Relaxed surfaces of MnCs4Cl6 (P4/mnc)

Miller indices refer to the conventional cell with roughly a = 9.1 Å, c = 9.6 Å. A slab's termination, or an adsorbate's site, needn't be the most stable one. Unless it was free, the lattice is the bulk crystal's, which may come from another functional.

A (100) slab (48 Cl, 32 Cs and 8 Mn atoms, net moment 40 μB), relaxed in r2SCAN+rVV10+U with the first 50 atoms held:
88
Lattice="9.0077 0 0 0 19.1702 0 0 0 34.3955" pbc="T T F"
Mn 0 0 12.694
Cl 0 2.486 12.694
Cl 0 7.099 12.694
Mn 0 9.585 12.694
Cl 0 12.071 12.694
Cl 0 16.685 12.694
Cl 2.502 0 13.634
Cl 2.502 9.585 13.634
Cs 5.905 2.396 14.095
Cs 5.905 7.189 14.095
Cs 5.905 11.981 14.095
Cs 5.905 16.774 14.095
Cl 3.564 4.793 14.696
Cl 3.564 14.378 14.696
Cl 8.068 0 15.196
Cl 8.068 9.585 15.196
Cs 1.401 2.396 15.797
Cs 1.401 7.189 15.797
Cs 1.401 11.981 15.797
Cs 1.401 16.774 15.797
Cl 7.006 4.793 16.258
Cl 7.006 14.378 16.258
Cl 4.504 2.307 17.198
Mn 4.504 4.793 17.198
Cl 4.504 7.278 17.198
Cl 4.504 11.892 17.198
Mn 4.504 14.378 17.198
Cl 4.504 16.863 17.198
Cl 2.002 4.793 18.138
Cl 2.002 14.378 18.138
Cs 7.607 2.396 18.599
Cs 7.607 7.189 18.599
Cs 7.607 11.981 18.599
Cs 7.607 16.774 18.599
Cl 0.94 0 19.2
Cl 0.94 9.585 19.2
Cl 5.444 4.793 19.7
Cl 5.444 14.378 19.7
Cs 3.103 2.396 20.3
Cs 3.103 7.189 20.3
Cs 3.103 11.981 20.3
Cs 3.103 16.774 20.3
Cl 6.506 0 20.762
Cl 6.506 9.585 20.762
Mn 0 0 21.702
Cl 0 2.486 21.702
Cl 0 7.099 21.702
Mn 0 9.585 21.702
Cl 0 12.071 21.702
Cl 0 16.685 21.702
Cl 4.813 2.691 8.007
Cl 4.813 6.894 8.007
Mn 4.215 4.793 8.808
Cl 1.866 4.793 9.367
Cl 1.212 14.378 9.357
Cs 7.879 2.548 9.552
Cs 7.879 7.037 9.552
Cs 7.707 12.177 9.65
Cs 7.707 16.578 9.65
Cl 0.895 9.653 10.252
Cl 0.895 19.103 10.252
Cl 5.473 4.793 10.958
Cs 3.193 2.155 11.198
Cs 3.193 7.43 11.198
Cs 2.99 12.209 11.235
Cl 5.635 14.378 11.227
Cs 2.99 16.546 11.235
Cl 6.509 0.036 11.636
Cl 6.509 9.549 11.636
Cl 2.499 9.621 22.759
Cl 2.499 19.134 22.759
Cs 6.017 2.624 23.161
Cl 3.373 4.793 23.168
Cs 6.017 6.961 23.161
Cs 5.815 11.74 23.198
Cs 5.815 17.015 23.198
Cl 3.534 14.378 23.438
Cl 8.113 0.068 24.143
Cl 8.113 9.518 24.143
Cs 1.3 2.592 24.745
Cs 1.3 6.993 24.745
Cs 1.129 12.134 24.843
Cs 1.129 16.622 24.843
Cl 7.796 4.793 25.038
Cl 7.142 14.378 25.029
Mn 4.793 14.378 25.587
Cl 4.195 12.276 26.388
Cl 4.195 16.479 26.388

A (100) slab (24 Cl, 16 Cs and 4 Mn atoms, net moment 20 μB), relaxed in r2SCAN+rVV10+U with the first 22 atoms held:
44
Lattice="9.0077 0 0 0 9.5851 0 0 0 33.4555" pbc="T T F"
Mn 0 0 12.694
Cl 0 2.486 12.694
Cl 0 7.099 12.694
Cl 2.502 0 13.634
Cs 5.905 2.396 14.095
Cs 5.905 7.189 14.095
Cl 3.564 4.793 14.696
Cl 8.068 0 15.196
Cs 1.401 2.396 15.797
Cs 1.401 7.189 15.797
Cl 7.006 4.793 16.258
Cl 4.504 2.307 17.198
Mn 4.504 4.793 17.198
Cl 4.504 7.278 17.198
Cl 2.002 4.793 18.138
Cs 7.607 2.396 18.599
Cs 7.607 7.189 18.599
Cl 0.94 0 19.2
Cl 5.444 4.793 19.7
Cs 3.103 2.396 20.3
Cs 3.103 7.189 20.3
Cl 6.506 0 20.762
Cl 4.74 2.684 8.033
Cl 4.74 6.901 8.033
Mn 4.161 4.793 8.804
Cl 1.817 4.793 9.397
Cs 7.81 2.549 9.528
Cs 7.81 7.036 9.528
Cl 0.851 0 10.256
Cl 5.448 4.793 10.964
Cs 3.167 2.203 11.207
Cs 3.167 7.382 11.207
Cl 6.484 0 11.649
Cl 9.003 2.493 21.632
Cl 9.003 7.092 21.632
Mn 8.978 0 21.666
Cl 2.466 0 22.758
Cs 6 2.603 23.104
Cs 6 6.982 23.104
Cl 3.354 4.793 23.187
Cl 8.049 0 24.108
Cs 1.218 2.595 24.676
Cs 1.218 6.99 24.676
Cl 7.728 4.793 25.053

A (221) slab (48 Cl, 32 Cs and 8 Mn atoms, net moment 40 μB), relaxed in r2SCAN+rVV10+U with the first 32 atoms held:
88
Lattice="12.7389 0 0 6.3694 20.2007 0 0 0 28.5548" pbc="T T F"
Cs 9.554 8.983 12.397
Cl 8.803 16.532 12.474
Cl 7.474 1.299 12.723
Cl 6.369 13.825 12.738
Cs 1.203 3.81 12.766
Cs 5.166 3.81 12.766
Cl 7.474 6.32 12.809
Cl 12.739 13.995 12.794
Cl 15.173 11.288 13.059
Cs 15.924 18.837 13.136
Mn 6.369 16.184 13.522
Cs 9.554 13.531 13.908
Cl 3.936 0.88 13.985
Cl 11.634 5.847 14.235
Cl 12.739 18.373 14.249
Cs 5.166 8.358 14.277
Cs 13.942 8.358 14.277
Cl 11.634 10.869 14.32
Cl 6.369 18.543 14.306
Cs 9.554 3.185 14.647
Cl 16.675 15.836 14.57
Mn 6.369 0.531 15.033
Cs 9.554 18.079 15.419
Cl 2.434 5.428 15.496
Cl 7.474 10.395 15.746
Cl 12.739 2.721 15.76
Cl 6.369 2.89 15.817
Cs 5.166 12.906 15.789
Cs 13.942 12.906 15.789
Cl 7.474 15.417 15.831
Cl 8.803 0.183 16.081
Cs 9.554 7.733 16.158
Cl 12.639 1.056 7.551
Cl 5.393 7.941 8.273
Cs 3.339 5.238 8.444
Cs 8.068 10.269 8.581
Cl 9.589 17.563 9.025
Cs 16.777 19.174 8.951
Mn 13.105 2.377 9.388
Cl 12.756 4.697 9.477
Cl 8.752 7.321 9.566
Cl 6.326 4.651 9.728
Cl 13.825 12.424 9.767
Cs 7.784 14.879 9.846
Cs 11.847 15.171 9.801
Cl 2.66 2.185 10.116
Cs 3.102 9.703 10.083
Cl 14.329 17.437 10.279
Mn 6.385 7.063 10.441
Cs 9.497 4.365 10.724
Cl 10.021 12.247 10.733
Cs 11.698 19.367 11.113
Cl 11.624 1.535 11.158
Cl 12.656 9.339 11.217
Cl 5.437 16.976 11.165
Cl 6.339 9.475 11.308
Cs 7.815 19.41 11.314
Cl 3.877 6.69 11.504
Cs 15.853 14.474 11.574
Mn 12.863 11.648 11.956
Mn 12.768 5.081 16.557
Cl 3.265 10.154 16.763
Cs 3.113 2.293 17.004
Cl 6.408 7.332 17.27
Cl 12.697 7.464 17.315
Cs 14.133 17.562 17.329
Cl 11.615 15.142 17.436
Cs 18.033 17.541 17.413
Cl 11.787 19.992 17.403
Cl 10.319 4.56 17.671
Cs 9.706 12.127 17.714
Cl 7.946 19.507 18.238
Cs 3.24 7.121 18.353
Mn 6.743 9.494 18.374
Cl 15.436 14.587 18.381
Cs 11.896 1.522 18.745
Cs 7.795 1.937 18.702
Cl 6.53 11.918 18.779
Cl 13.742 4.457 18.859
Cl 9.054 9.16 19.168
Mn 13.163 14.421 19.195
Cl 12.768 12.114 19.332
Cl 15.983 19.45 19.54
Cs 10.339 17.706 19.557
Cs 16.147 11.535 19.885
Cs 11.158 6.683 20.09
Cl 5.346 8.886 20.288
Cl 12.858 15.967 20.886

A (301) slab (48 Cl, 32 Cs and 8 Mn atoms, net moment 40 μB), relaxed in r2SCAN+rVV10+U with the first 32 atoms held:
88
Lattice="9.0077 0 0 0 30.1332 0 0 0 28.0323" pbc="T T F"
Cl 0.94 7.202 12.345
Cl 3.564 22.269 12.345
Cs 7.607 9.668 12.488
Cs 5.905 24.735 12.488
Cl 4.504 14.746 12.61
Cl 0 29.812 12.61
Cs 3.103 4.586 12.679
Cs 1.401 19.653 12.679
Cl 2.002 12.093 12.764
Cl 2.502 27.16 12.764
Cl 6.506 6.735 13.835
Cl 7.006 21.802 13.835
Cs 7.607 14.242 13.921
Cs 5.905 29.308 13.921
Cl 0 4.082 13.989
Cl 4.504 19.149 13.989
Cs 3.103 9.16 14.112
Cs 1.401 24.226 14.112
Cl 5.444 11.626 14.255
Cl 8.068 26.693 14.255
Mn 0 6.454 14.732
Mn 4.504 21.521 14.732
Cl 3.564 1.282 15.21
Cl 0.94 16.349 15.21
Cs 5.905 3.749 15.353
Cs 7.607 18.815 15.353
Cl 0 8.826 15.475
Cs 3.103 13.733 15.544
Cl 4.504 23.893 15.475
Cs 1.401 28.8 15.544
Cl 2.502 6.173 15.629
Cl 2.002 21.24 15.629
Cl 4.91 1.281 8.085
Cl 8.601 16.348 8.085
Cs 5.997 10.811 8.267
Cs 7.514 25.877 8.267
Cl 7.844 8.369 9.222
Cl 5.667 23.436 9.222
Cl 4.519 5.278 9.421
Cl 8.993 20.344 9.421
Mn 4.193 2.981 9.519
Cl 3.596 12.854 9.498
Mn 0.311 18.048 9.519
Cl 0.908 27.92 9.498
Cs 7.955 0.692 9.621
Cs 5.556 15.758 9.621
Cs 1.627 9.835 9.952
Cs 2.877 24.901 9.952
Cl 1.87 2.648 10.06
Cl 2.634 17.715 10.06
Cs 7.668 5.307 10.821
Cs 5.844 20.374 10.821
Cl 7.006 12.747 10.868
Cs 1.183 14.704 10.86
Cl 6.505 27.813 10.868
Cs 3.321 29.77 10.86
Cl 4.617 9.96 11.194
Cl 8.895 25.027 11.194
Cl 5.478 2.344 11.55
Cl 8.033 17.41 11.55
Mn 4.499 12.368 11.895
Mn 0.005 27.435 11.895
Cl 6.975 0.69 16.888
Cs 5.986 8.327 16.922
Cl 8.948 13.257 16.873
Cl 6.536 15.757 16.888
Cs 7.526 23.394 16.922
Cl 4.563 28.323 16.873
Cs 1.161 3.001 17.097
Cl 8.113 5.728 17.051
Cs 3.343 18.068 17.097
Cl 5.399 20.795 17.051
Mn 4.449 0.661 17.414
Mn 0.055 15.727 17.414
Cl 3.359 10.481 17.534
Cl 1.145 25.548 17.534
Cs 5.966 12.528 18.047
Cs 7.546 27.595 18.047
Cl 4.459 2.865 18.348
Cl 0.045 17.932 18.348
Cs 1.273 7.901 18.384
Cs 3.231 22.967 18.384
Cl 2.279 0.061 18.607
Cl 2.225 15.128 18.607
Cl 7.754 10.002 19.365
Cl 5.757 25.069 19.365
Cs 1.32 12.079 19.629
Cs 3.184 27.146 19.629

A (201) slab (36 Cl, 24 Cs and 6 Mn atoms, net moment 30 μB), relaxed in r2SCAN+rVV10+U with the first 24 atoms held:
66
Lattice="9.0077 0 0 0 21.181 0 0 0 28.6849" pbc="T T F"
Cl 4.504 4.672 12.342
Cl 0 15.101 12.266
Cl 6.506 17.75 12.473
Cs 1.401 9.524 13.074
Cl 3.564 12.161 13.097
Cs 3.103 20.115 13.074
Mn 0 17.35 13.323
Cl 5.444 1.358 13.55
Cs 7.607 3.995 13.572
Cs 5.905 14.586 13.572
Cl 2.502 16.951 14.174
Cl 4.504 8.848 14.304
Cl 0 19.6 14.38
Cl 7.006 11.497 14.511
Cs 3.103 3.271 15.112
Cl 0.94 5.908 15.135
Cs 1.401 13.862 15.112
Mn 4.504 11.097 15.362
Cs 7.607 8.333 15.611
Cl 8.068 16.286 15.588
Cs 5.905 18.923 15.611
Cl 2.002 10.698 16.212
Cl 0 2.595 16.343
Cl 4.504 13.347 16.419
Cl 0.745 7.279 8.026
Cs 3.057 9.871 8.047
Cl 6.409 9.111 8.188
Cs 1.55 0.839 9.064
Cl 3.574 3.355 9.083
Mn 8.457 8.719 9.335
Cs 5.689 5.943 9.428
Cs 7.52 16.305 9.587
Cl 0.357 10.811 9.93
Cl 5.51 13.814 10.022
Cl 4.562 0.089 10.255
Cl 7.032 2.854 10.399
Cl 3.418 8.172 10.723
Cs 1.534 5.37 10.929
Cl 0.899 18.379 10.967
Cs 3.029 15.614 11.108
Mn 4.607 2.434 11.207
Cs 5.884 10.555 11.367
Cl 7.948 7.638 11.455
Cs 7.677 20.971 11.694
Cl 1.925 2.014 12.102
Cl 6.429 5.253 16.583
Cs 3.173 7.477 16.991
Cl 3.444 20.809 17.23
Cs 1.38 17.892 17.318
Mn 0.103 4.833 17.478
Cs 7.533 12.834 17.577
Cl 5.403 10.069 17.718
Cs 6.038 1.896 17.756
Cl 7.922 20.276 17.962
Cl 2.528 4.412 18.286
Cl 0.058 7.178 18.43
Cl 1.006 14.634 18.663
Cl 4.861 17.636 18.755
Cs 3.016 12.142 19.098
Cs 1.185 1.324 19.257
Mn 3.953 19.729 19.35
Cl 8.078 3.911 19.602
Cs 6.054 6.428 19.62
Cl 1.906 19.337 20.497
Cs 7.561 18.576 20.638
Cl 5.249 21.169 20.659

A (112) slab (36 Cl, 24 Cs and 6 Mn atoms, net moment 30 μB), relaxed in r2SCAN+rVV10+U with the first 26 atoms held:
66
Lattice="12.7389 0 0 0 15.9422 0 0 0 28.0115" pbc="T T F"
Cl 6.369 7.15 12.02
Cl 6.369 15.121 12.02
Cl 0 7.257 12.162
Cl 0 15.229 12.162
Cl 5.265 2.618 12.542
Cl 7.474 10.589 12.542
Cs 3.185 6.242 12.814
Cs 9.554 14.213 12.814
Cl 8.803 1.556 13.342
Cl 3.936 9.527 13.342
Mn 6.369 0.673 14.006
Cs 7.573 4.659 14.006
Cs 11.536 4.659 14.006
Mn 6.369 8.644 14.006
Cs 1.203 12.63 14.006
Cs 5.166 12.63 14.006
Cl 8.803 7.762 14.67
Cl 3.936 15.733 14.67
Cs 3.185 3.076 15.197
Cs 9.554 11.047 15.197
Cl 5.265 6.7 15.469
Cl 7.474 14.671 15.469
Cl 0 2.06 15.849
Cl 0 10.031 15.849
Cl 6.369 2.168 15.992
Cl 6.369 10.139 15.992
Cl 0.08 4.62 8.536
Cl 12.659 12.591 8.536
Cl 1.427 0.1 8.787
Cl 11.311 8.071 8.787
Cs 3.156 4.025 9.293
Cs 9.583 11.996 9.293
Cl 3.076 7.288 9.575
Cl 9.663 15.259 9.575
Mn 12.01 6.182 10.075
Mn 0.729 14.153 10.075
Cs 7.651 1.801 10.222
Cs 5.088 9.772 10.222
Cs 11.719 1.925 10.302
Cs 1.02 9.897 10.302
Cl 10.023 4.958 10.933
Cl 2.716 12.929 10.933
Cs 3.141 0.383 11.576
Cs 9.598 8.355 11.576
Cl 1.44 3.392 12.111
Cl 11.299 11.363 12.111
Cl 1.44 5.926 15.9
Cl 11.299 13.897 15.9
Cs 9.598 0.963 16.436
Cs 3.141 8.934 16.436
Cl 10.023 4.36 17.078
Cl 2.716 12.331 17.078
Cs 11.719 7.392 17.709
Cs 1.02 15.363 17.709
Cs 7.651 7.517 17.79
Cs 5.088 15.488 17.79
Mn 12.01 3.136 17.937
Mn 0.729 11.107 17.937
Cl 3.076 2.03 18.437
Cl 9.663 10.001 18.437
Cs 3.156 5.293 18.718
Cs 9.583 13.264 18.718
Cl 11.311 1.247 19.224
Cl 1.427 9.218 19.224
Cl 0.08 4.698 19.476
Cl 12.659 12.669 19.476
